Relaxed surfaces of Zr5As2Te4 (C2/m)

Miller indices refer to the conventional cell with roughly a = 20.6 Å, b = 3.9 Å, c = 6.7 Å, beta = 96.2°. A slab's termination, or an adsorbate's site, needn't be the most stable one. Unless it was free, the lattice is the bulk crystal's, which may come from another functional.

A (100) slab (2 As, 4 Te and 5 Zr atoms), relaxed in RPBE with the first 7 atoms held:
11
Lattice="3.9776 0 0 0 7.0632 0 0 0 25.1291" pbc="T T F"
Te 0 2.211 6.251
Zr 1.989 3.245 8.2
Zr 0 0.169 8.308
As 0 4.73 9.452
As 1.989 1.104 9.703
Zr 0 2.476 10.951
Zr 1.989 5.731 10.972
Te 0 0.074 12.866
Te 1.989 3.457 12.915
Zr 1.989 5.722 14.589
Te 0 5.324 16.518
